Relaxed structures: Pnma Ni2Si(001) on Fm-3m TiN(100)

3 cells of Ni2Si(001) on 6 of TiN(100), with [1-10] along [011]; the film is strained by +2.9% and −4.1% in the plane and +1.0% along its normal. The learned potential PET-MAD placed the film on the substrate, for up to three pairs of terminations. DFT then relaxed up to 6 Å on each side of the interface, with the rest of the substrate held and the rest of the film rigid, and the same atoms of each slab alone.

The interface (36 N, 48 Ni, 24 Si and 36 Ti atoms), relaxed in r2SCAN+rVV10:
144
Lattice="5.9858 0 0 0 8.9787 0 0 0 40.32" pbc="T T F"
N 0.001 0 7.291
N 2.994 0 7.291
N 0.001 2.993 7.291
N 2.994 2.993 7.291
N 0.001 5.985 7.291
N 2.994 5.985 7.291
Ti 1.496 1.494 7.473
Ti 4.489 1.494 7.473
Ti 1.496 4.487 7.473
Ti 4.489 4.487 7.473
Ti 1.496 7.48 7.473
Ti 4.489 7.48 7.473
N 1.496 1.495 9.454
N 4.489 1.495 9.454
Ti 2.991 2.991 9.474
Ti 5.984 2.991 9.474
N 1.496 4.488 9.454
N 4.489 4.488 9.454
Ti 2.991 5.984 9.474
Ti 5.984 5.984 9.474
N 1.496 7.481 9.454
N 4.489 7.481 9.454
Ti 2.991 8.977 9.474
Ti 5.984 8.977 9.474
Ti 1.494 1.496 11.554
Ti 4.487 1.496 11.554
N -0.001 2.992 11.584
N 2.992 2.992 11.584
Ti 1.494 4.489 11.554
Ti 4.487 4.489 11.554
N -0.001 5.984 11.584
N 2.992 5.984 11.584
Ti 1.494 7.482 11.554
Ti 4.487 7.482 11.554
N -0.001 8.977 11.584
N 2.992 8.977 11.584
Ti 2.99 0.004 13.687
Ti 5.983 0 13.687
N 1.491 1.499 13.675
N 4.483 1.5 13.661
Ti 2.981 2.998 13.694
Ti 5.977 2.997 13.69
N 1.488 4.495 13.657
N 4.481 4.49 13.672
Ti 2.992 5.99 13.694
Ti 5.975 5.989 13.7
N 1.492 7.484 13.658
N 4.485 7.487 13.671
N 2.993 0.01 15.836
N 5.981 0.01 15.812
Ti 1.483 1.5 15.783
Ti 4.482 1.508 15.775
N 2.976 3 15.806
N 5.966 3.001 15.843
Ti 1.475 4.493 15.766
Ti 4.459 4.484 15.781
N 2.983 5.995 15.824
N 5.973 5.994 15.811
Ti 1.499 7.496 15.768
Ti 4.496 7.501 15.784
N 4.482 1.504 17.841
Ti 5.985 5.962 17.85
N 1.525 7.479 17.825
Ti 0.033 0.045 17.895
N 1.473 1.521 17.855
Ti 2.914 2.997 17.872
Ti 5.929 3.007 17.938
N 1.447 4.508 17.869
N 4.445 4.503 17.866
Ti 2.938 6.026 17.884
N 4.491 7.502 17.887
Ti 3.034 8.975 17.929
Ni 1.595 1.434 19.733
Ni 3.921 4.45 19.734
Ni 5.165 7.583 19.725
Si 3.515 2.335 20.518
Si 1.278 8.212 20.466
Si 5.614 5.484 20.645
Ni 1.486 3.879 20.682
Ni 5.388 0.879 20.806
Ni 3.262 6.78 20.798
Ni 3.046 0.323 21.523
Ni 5.185 3.392 21.635
Ni 1.228 6.306 21.825
Si 1 1.97 21.965
Si 3.056 4.86 21.96
Si 4.885 7.955 22.003
Ni 3.019 2.68 22.767
Ni 4.996 5.745 22.83
Ni 0.968 8.689 22.755
Ni 4.987 1.223 23.295
Ni 1.015 4.185 23.276
Ni 2.997 7.237 23.34
Si 2.949 0.469 23.909
Si 4.969 3.445 23.968
Si 0.975 6.436 24.053
Ni 1.151 1.861 24.302
Ni 3.14 4.85 24.297
Ni 5.148 7.856 24.32
Ni 3.486 2.267 25.222
Ni 5.47 5.253 25.245
Ni 1.498 8.294 25.23
Si 5.665 0.694 25.556
Si 1.675 3.687 25.556
Si 3.67 6.68 25.556
Ni 5.647 2.91 26.241
Ni 1.656 5.903 26.241
Ni 3.652 8.896 26.241
Ni 1.656 1.417 26.828
Ni 3.651 4.41 26.828
Ni 5.646 7.403 26.828
Si 3.667 2.194 27.515
Si 5.663 5.187 27.515
Si 1.672 8.18 27.515
Ni 5.487 0.773 27.854
Ni 1.497 3.766 27.854
Ni 3.492 6.759 27.854
Ni 3.196 0.324 28.738
Ni 5.191 3.317 28.738
Ni 1.201 6.31 28.738
Si 1.029 1.906 29.094
Si 3.025 4.899 29.094
Si 5.02 7.892 29.094
Ni 3.05 2.67 29.774
Ni 5.045 5.663 29.774
Ni 1.054 8.656 29.774
Ni 5.054 1.168 30.295
Ni 1.063 4.161 30.295
Ni 3.058 7.154 30.295
Si 3.017 0.423 31.028
Si 5.013 3.416 31.028
Si 1.022 6.409 31.028
Ni 1.225 1.793 31.403
Ni 3.22 4.786 31.403
Ni 5.216 7.779 31.403
Ni 3.482 2.297 32.261
Ni 5.477 5.29 32.261
Ni 1.486 8.283 32.261
Si 5.644 0.72 32.61
Si 1.654 3.712 32.61
Si 3.649 6.705 32.61
Ni 5.662 2.902 33.117
Ni 1.671 5.895 33.117
Ni 3.667 8.888 33.117

The strained slab of Pnma Ni2Si(001) alone (48 Ni and 24 Si atoms), relaxed in r2SCAN+rVV10:
72
Lattice="5.9858 0 0 0 8.9787 0 0 0 26.88" pbc="T T F"
Ni 1.55 1.596 6.821
Ni 5.434 7.339 6.946
Ni 3.665 4.729 7.007
Si 5.787 5.161 7.249
Si 3.545 2.436 7.327
Si 1.363 8.412 7.357
Ni 5.336 0.911 7.725
Ni 1.515 3.867 7.779
Ni 3.212 7.073 7.764
Ni 3.04 0.493 8.56
Ni 5.179 3.366 8.58
Ni 1.072 6.435 8.612
Si 0.946 1.975 8.955
Si 2.86 5.135 9.028
Si 4.825 8.065 8.981
Ni 4.93 5.774 9.611
Ni 2.976 2.816 9.669
Ni 0.924 8.751 9.702
Ni 4.923 1.282 10.241
Ni 0.941 4.294 10.239
Ni 2.922 7.29 10.277
Si 2.871 0.565 10.877
Si 4.895 3.532 10.885
Si 0.88 6.527 10.905
Ni 1.073 1.954 11.257
Ni 3.091 4.922 11.272
Ni 5.071 7.921 11.261
Ni 5.394 5.368 12.146
Ni 3.401 2.375 12.152
Ni 1.406 8.367 12.162
Si 5.572 0.792 12.495
Si 1.582 3.785 12.495
Si 3.577 6.778 12.495
Ni 3.558 0.016 13.18
Ni 5.554 3.009 13.18
Ni 1.563 6.002 13.18
Ni 1.563 1.516 13.767
Ni 3.558 4.508 13.767
Ni 5.553 7.501 13.767
Si 3.574 2.292 14.454
Si 5.57 5.285 14.454
Si 1.579 8.278 14.454
Ni 5.394 0.872 14.793
Ni 1.403 3.864 14.793
Ni 3.399 6.857 14.793
Ni 3.103 0.423 15.678
Ni 5.098 3.416 15.678
Ni 1.107 6.408 15.678
Si 0.936 2.004 16.033
Si 2.931 4.997 16.033
Si 4.927 7.99 16.033
Ni 2.957 2.768 16.713
Ni 4.952 5.761 16.713
Ni 0.961 8.754 16.713
Ni 4.961 1.267 17.234
Ni 0.97 4.26 17.234
Ni 2.965 7.253 17.234
Si 2.924 0.521 17.967
Si 4.92 3.514 17.967
Si 0.929 6.507 17.967
Ni 1.132 1.892 18.342
Ni 3.127 4.885 18.342
Ni 5.123 7.878 18.342
Ni 3.389 2.395 19.201
Ni 5.384 5.388 19.201
Ni 1.393 8.381 19.201
Si 5.551 0.818 19.549
Si 1.561 3.811 19.549
Si 3.556 6.804 19.549
Ni 3.573 0.008 20.056
Ni 5.569 3.001 20.056
Ni 1.578 5.994 20.056

The interface (36 N, 48 Ni, 24 Si and 36 Ti atoms), relaxed in r2SCAN+rVV10:
144
Lattice="5.9858 0 0 0 8.9787 0 0 0 40.32" pbc="T T F"
N 0.001 0 7.272
N 2.994 0 7.272
N 0.001 2.993 7.272
N 2.994 2.993 7.272
N 0.001 5.985 7.272
N 2.994 5.985 7.272
Ti 1.496 1.494 7.454
Ti 4.489 1.494 7.454
Ti 1.496 4.487 7.454
Ti 4.489 4.487 7.454
Ti 1.496 7.48 7.454
Ti 4.489 7.48 7.454
N 1.496 1.495 9.435
N 4.489 1.495 9.435
N 1.496 4.488 9.435
N 4.489 4.488 9.435
N 1.496 7.481 9.435
N 4.489 7.481 9.435
Ti 2.991 2.991 9.456
Ti 5.984 2.991 9.456
Ti 2.991 5.984 9.456
Ti 5.984 5.984 9.456
Ti 2.991 8.977 9.456
Ti 5.984 8.977 9.456
Ti 1.494 1.496 11.536
Ti 4.487 1.496 11.536
Ti 1.494 4.489 11.536
Ti 4.487 4.489 11.536
Ti 1.494 7.482 11.536
Ti 4.487 7.482 11.536
N -0.001 2.992 11.565
N 2.992 2.992 11.565
N -0.001 5.984 11.565
N 2.992 5.984 11.565
N -0.001 8.977 11.565
N 2.992 8.977 11.565
N 1.492 1.493 13.638
N 1.492 4.489 13.64
N 4.487 7.482 13.646
N 4.488 1.496 13.655
Ti 2.987 2.994 13.671
Ti 5.985 2.991 13.659
N 4.488 4.487 13.659
Ti 2.989 5.986 13.671
Ti 5.983 5.988 13.678
N 1.493 7.481 13.662
Ti 2.991 8.973 13.672
Ti 5.983 8.975 13.665
Ti 1.486 1.491 15.745
Ti 4.492 1.494 15.767
N 2.981 2.99 15.771
N 5.979 2.989 15.818
Ti 1.486 4.492 15.755
Ti 4.489 4.489 15.771
N 2.989 5.986 15.806
N 5.978 5.985 15.825
Ti 1.493 7.486 15.776
Ti 4.478 7.476 15.766
N 2.987 8.974 15.813
N 5.981 8.976 15.796
N 1.482 1.49 17.81
N 4.462 1.493 17.827
Ti 2.93 2.968 17.814
N 1.467 4.498 17.839
N 4.495 4.472 17.815
N 4.504 7.489 17.829
Ti 5.983 0.009 17.895
Ti 0.001 5.987 17.888
Ti 2.958 5.97 17.902
N 1.496 7.473 17.889
Ti 3.009 8.975 17.891
Ti 0.048 2.984 17.964
Ni 4.321 1.701 19.721
Ni 4.283 4.35 19.651
Ni 1.73 7.668 19.795
Si 3.869 6.454 20.42
Si 0.164 0.358 20.497
Si 2.449 3.055 20.468
Ni 0.172 2.791 20.953
Ni 2 5.319 21.012
Ni 3.982 8.585 21.052
Ni 5.919 7.016 21.519
Ni 2.036 1.1 21.654
Ni 4.021 4.034 21.965
Si 4.199 1.761 22.096
Si 2.017 7.796 22.113
Si 0.059 4.804 22.158
Ni 5.908 0.355 22.728
Ni 1.831 3.424 22.699
Ni 3.811 6.451 22.689
Ni 3.526 0 23.514
Ni 5.579 2.882 23.542
Ni 1.456 6.035 23.469
Si 1.403 1.544 23.901
Si 5.348 7.51 23.897
Si 3.213 4.658 23.979
Ni 3.402 2.362 24.522
Ni 5.35 5.263 24.502
Ni 1.394 8.299 24.564
Ni 5.357 0.804 25.162
Ni 1.355 3.813 25.172
Ni 3.361 6.81 25.168
Si 3.347 0.038 25.831
Si 5.342 3.031 25.831
Si 1.351 6.024 25.831
Ni 1.528 1.458 26.172
Ni 3.523 4.451 26.172
Ni 5.519 7.444 26.172
Ni 3.811 1.924 27.067
Ni 5.806 4.917 27.067
Ni 1.815 7.909 27.067
Si 5.983 0.35 27.407
Si 1.993 3.343 27.407
Si 3.988 6.336 27.407
Ni 5.965 2.567 28.093
Ni 1.974 5.559 28.093
Ni 3.969 8.553 28.093
Ni 1.978 1.072 28.639
Ni 3.973 4.065 28.639
Ni 5.969 7.058 28.639
Si 3.971 1.86 29.38
Si 5.967 4.853 29.38
Si 1.976 7.846 29.38
Ni 5.819 0.435 29.68
Ni 1.828 3.428 29.68
Ni 3.823 6.421 29.68
Ni 5.511 2.977 30.562
Ni 1.521 5.97 30.562
Ni 3.516 8.962 30.562
Si 1.403 1.541 30.887
Si 3.398 4.534 30.887
Si 5.394 7.527 30.887
Ni 3.418 2.314 31.754
Ni 5.413 5.307 31.754
Ni 1.423 8.3 31.754
Ni 5.378 0.833 32.111
Ni 1.388 3.826 32.111
Ni 3.383 6.819 32.111
Si 3.379 0.066 32.882
Si 5.374 3.059 32.882
Si 1.384 6.052 32.882
Ni 1.515 1.506 33.076
Ni 3.511 4.499 33.076
Ni 5.506 7.492 33.076

The strained slab of Pnma Ni2Si(001) alone (48 Ni and 24 Si atoms), relaxed in r2SCAN+rVV10:
72
Lattice="5.9858 0 0 0 8.9787 0 0 0 26.88" pbc="T T F"
Ni 3.778 1.916 6.96
Ni 5.773 4.909 6.96
Ni 1.782 7.901 6.96
Si 5.928 0.355 7.177
Si 1.937 3.348 7.177
Si 3.932 6.34 7.177
Ni 5.913 2.581 7.899
Ni 1.923 5.574 7.899
Ni 3.918 8.567 7.899
Ni 1.887 1.101 8.291
Ni 3.883 4.093 8.291
Ni 5.878 7.086 8.291
Si 3.937 1.834 9.146
Si 5.932 4.827 9.146
Si 1.942 7.82 9.146
Ni 5.809 0.405 9.496
Ni 1.818 3.398 9.496
Ni 3.813 6.391 9.496
Ni 5.494 2.94 10.353
Ni 1.503 5.933 10.353
Ni 3.498 8.926 10.353
Si 1.333 1.538 10.699
Si 3.328 4.531 10.699
Si 5.323 7.524 10.699
Ni 3.345 2.312 11.38
Ni 5.34 5.305 11.38
Ni 1.35 8.298 11.38
Ni 5.337 0.815 11.984
Ni 1.346 3.807 11.984
Ni 3.341 6.8 11.984
Si 3.328 0.038 12.656
Si 5.323 3.031 12.656
Si 1.332 6.024 12.656
Ni 1.509 1.458 12.997
Ni 3.505 4.45 12.997
Ni 5.5 7.443 12.997
Ni 3.792 1.923 13.891
Ni 5.787 4.916 13.891
Ni 1.796 7.909 13.891
Si 5.964 0.35 14.232
Si 1.974 3.343 14.232
Si 3.969 6.336 14.232
Ni 5.946 2.566 14.917
Ni 1.955 5.559 14.917
Ni 3.951 8.552 14.917
Ni 1.959 1.071 15.463
Ni 3.955 4.064 15.463
Ni 5.95 7.057 15.463
Si 3.952 1.859 16.205
Si 5.948 4.852 16.205
Si 1.957 7.845 16.205
Ni 5.8 0.434 16.505
Ni 1.809 3.427 16.505
Ni 3.804 6.42 16.505
Ni 5.492 2.976 17.387
Ni 1.502 5.969 17.387
Ni 3.497 8.962 17.387
Si 1.384 1.54 17.712
Si 3.379 4.533 17.712
Si 5.375 7.526 17.712
Ni 3.399 2.314 18.579
Ni 5.394 5.307 18.579
Ni 1.404 8.3 18.579
Ni 5.36 0.833 18.936
Ni 1.369 3.825 18.936
Ni 3.364 6.818 18.936
Si 3.36 0.066 19.706
Si 5.355 3.059 19.706
Si 1.365 6.052 19.706
Ni 1.497 1.506 19.9
Ni 3.492 4.498 19.9
Ni 5.487 7.491 19.9

The interface (36 N, 48 Ni, 24 Si and 36 Ti atoms), relaxed in r2SCAN+rVV10:
144
Lattice="5.9858 0 0 0 8.9787 0 0 0 40.32" pbc="T T F"
N 0.001 0 7.294
N 2.994 0 7.294
N 0.001 2.993 7.294
N 2.994 2.993 7.294
N 0.001 5.985 7.294
N 2.994 5.985 7.294
Ti 1.496 1.494 7.476
Ti 4.489 1.494 7.476
Ti 1.496 4.487 7.476
Ti 4.489 4.487 7.476
Ti 1.496 7.48 7.476
Ti 4.489 7.48 7.476
N 1.496 1.495 9.457
N 4.489 1.495 9.457
Ti 2.991 2.991 9.477
Ti 5.984 2.991 9.477
N 1.496 4.488 9.457
N 4.489 4.488 9.457
Ti 2.991 5.984 9.477
Ti 5.984 5.984 9.477
N 1.496 7.481 9.457
N 4.489 7.481 9.457
Ti 2.991 8.977 9.477
Ti 5.984 8.977 9.477
Ti 1.494 1.496 11.557
Ti 4.487 1.496 11.557
N -0.001 2.992 11.587
N 2.992 2.992 11.587
Ti 1.494 4.489 11.557
Ti 4.487 4.489 11.557
N -0.001 5.984 11.587
N 2.992 5.984 11.587
Ti 1.494 7.482 11.557
Ti 4.487 7.482 11.557
N -0.001 8.977 11.587
N 2.992 8.977 11.587
N 1.49 1.488 13.678
N 4.486 1.491 13.669
Ti 2.989 2.986 13.718
Ti 5.983 2.984 13.712
N 1.493 4.479 13.675
N 4.485 4.481 13.687
Ti 2.99 5.969 13.699
Ti 5.985 5.978 13.697
N 1.493 7.479 13.655
N 4.49 7.471 13.658
Ti 2.991 8.975 13.69
Ti 5.978 8.974 13.681
Ti 1.477 1.475 15.815
Ti 4.496 1.487 15.784
N 2.985 2.977 15.82
N 5.975 2.975 15.841
Ti 1.484 4.48 15.788
Ti 4.484 4.463 15.824
N 2.989 5.964 15.818
N 5.984 5.968 15.793
Ti 1.496 7.462 15.757
Ti 4.502 7.467 15.767
N 2.994 8.965 15.779
N 5.982 8.961 15.822
N 4.48 1.462 17.842
N 1.52 7.479 17.798
N 4.454 7.458 17.821
Ti 3.025 8.921 17.814
Ti 5.967 2.945 17.926
Ti 2.915 2.969 17.868
N 1.484 4.48 17.917
Ti 0.078 5.995 17.861
Ti 2.988 6.039 17.896
N 1.5 1.44 17.968
Ti 5.93 8.917 18
N 4.476 4.461 18.06
Si 1.762 1.145 19.857
Si 4.189 4.199 19.906
Ni 1.816 5.498 20.216
Si 5.768 7.002 20.153
Ni 3.707 8.614 20.333
Ni 5.898 2.56 20.452
Ni 2.436 3.019 20.868
Ni 0.14 0.056 21.001
Ni 4.007 6.089 21.152
Si 2.163 7.447 21.407
Si 4.319 1.432 21.549
Si 0.544 4.292 21.608
Ni 2.268 0.703 22.174
Ni 4.381 3.713 22.202
Ni 0.277 6.543 22.272
Ni 2.327 5.132 22.811
Ni 4.312 8.152 22.766
Ni 0.305 2.113 22.876
Si 2.365 2.896 23.326
Si 0.374 8.859 23.393
Si 4.339 5.894 23.465
Ni 4.122 1.504 23.813
Ni 0.172 4.483 23.84
Ni 2.181 7.479 23.756
Ni 1.818 1.081 24.687
Ni 3.804 4.042 24.685
Ni 5.824 7.074 24.695
Si 1.639 5.667 25.045
Si 3.625 8.648 25.04
Si 5.612 2.662 25.065
Ni 5.657 0.434 25.711
Ni 1.667 3.427 25.711
Ni 3.662 6.42 25.711
Ni 3.662 1.927 26.297
Ni 5.657 4.92 26.297
Ni 1.667 7.913 26.297
Si 1.648 1.153 26.984
Si 3.643 4.145 26.984
Si 5.639 7.138 26.984
Ni 5.816 2.572 27.325
Ni 1.825 5.565 27.325
Ni 3.82 8.558 27.325
Ni 0.119 0.032 28.202
Ni 2.115 3.025 28.202
Ni 4.11 6.018 28.202
Si 4.288 1.444 28.549
Si 0.298 4.437 28.549
Si 2.293 7.43 28.549
Ni 2.257 0.682 29.238
Ni 4.253 3.675 29.238
Ni 0.262 6.668 29.238
Ni 0.268 2.183 29.807
Ni 2.263 5.176 29.807
Ni 4.259 8.169 29.807
Si 2.294 2.938 30.489
Si 4.289 5.93 30.489
Si 0.299 8.923 30.489
Ni 4.104 1.542 30.798
Ni 0.114 4.535 30.798
Ni 2.109 7.528 30.798
Ni 1.774 1.106 31.732
Ni 3.769 4.099 31.732
Ni 5.765 7.092 31.732
Si 5.557 2.728 32.279
Si 1.567 5.721 32.279
Si 3.562 8.714 32.279
Ni 5.622 0.468 32.611
Ni 1.631 3.461 32.611
Ni 3.627 6.454 32.611
Ni 3.579 1.977 33.082
Ni 5.574 4.97 33.082
Ni 1.583 7.963 33.082

The strained slab of Pnma Ni2Si(001) alone (48 Ni and 24 Si atoms), relaxed in r2SCAN+rVV10:
72
Lattice="5.9858 0 0 0 8.9787 0 0 0 26.88" pbc="T T F"
Si 1.83 0.963 6.869
Si 3.825 3.957 6.869
Si 5.821 6.949 6.869
Ni 5.799 2.45 7.189
Ni 1.808 5.443 7.189
Ni 3.804 8.436 7.189
Ni 2.121 2.95 7.992
Ni 4.116 5.943 7.992
Ni 0.126 8.935 7.992
Si 4.267 1.339 8.321
Si 0.276 4.332 8.32
Si 2.271 7.326 8.32
Ni 2.284 0.548 9.092
Ni 4.279 3.54 9.092
Ni 0.288 6.533 9.092
Ni 0.302 2.035 9.659
Ni 2.297 5.028 9.659
Ni 4.292 8.021 9.659
Si 2.331 2.79 10.302
Si 4.326 5.783 10.302
Si 0.336 8.776 10.302
Ni 4.145 1.383 10.648
Ni 0.154 4.375 10.648
Ni 2.15 7.368 10.648
Ni 1.823 0.952 11.561
Ni 3.818 3.945 11.56
Ni 5.813 6.938 11.561
Si 5.62 2.546 11.905
Si 1.629 5.539 11.905
Si 3.624 8.532 11.905
Ni 5.655 0.314 12.578
Ni 1.665 3.307 12.578
Ni 3.66 6.3 12.578
Ni 3.66 1.808 13.164
Ni 5.655 4.801 13.164
Ni 1.665 7.793 13.164
Si 1.646 1.033 13.851
Si 3.641 4.026 13.851
Si 5.637 7.018 13.851
Ni 5.813 2.452 14.192
Ni 1.823 5.445 14.192
Ni 3.818 8.438 14.192
Ni 2.113 2.905 15.069
Ni 4.108 5.898 15.069
Ni 0.117 8.891 15.069
Si 4.286 1.324 15.416
Si 0.296 4.317 15.416
Si 2.291 7.31 15.416
Ni 2.255 0.562 16.105
Ni 4.251 3.555 16.105
Ni 0.26 6.548 16.105
Ni 0.266 2.063 16.674
Ni 2.261 5.056 16.674
Ni 4.257 8.049 16.674
Si 2.292 2.818 17.356
Si 4.287 5.811 17.356
Si 0.297 8.803 17.356
Ni 4.103 1.422 17.665
Ni 0.112 4.415 17.665
Ni 2.107 7.408 17.665
Ni 1.772 0.986 18.599
Ni 3.767 3.979 18.599
Ni 5.763 6.972 18.599
Si 5.555 2.608 19.146
Si 1.565 5.601 19.146
Si 3.56 8.594 19.146
Ni 5.62 0.349 19.478
Ni 1.629 3.341 19.478
Ni 3.625 6.334 19.478
Ni 3.577 1.857 19.95
Ni 5.572 4.85 19.95
Ni 1.581 7.843 19.95
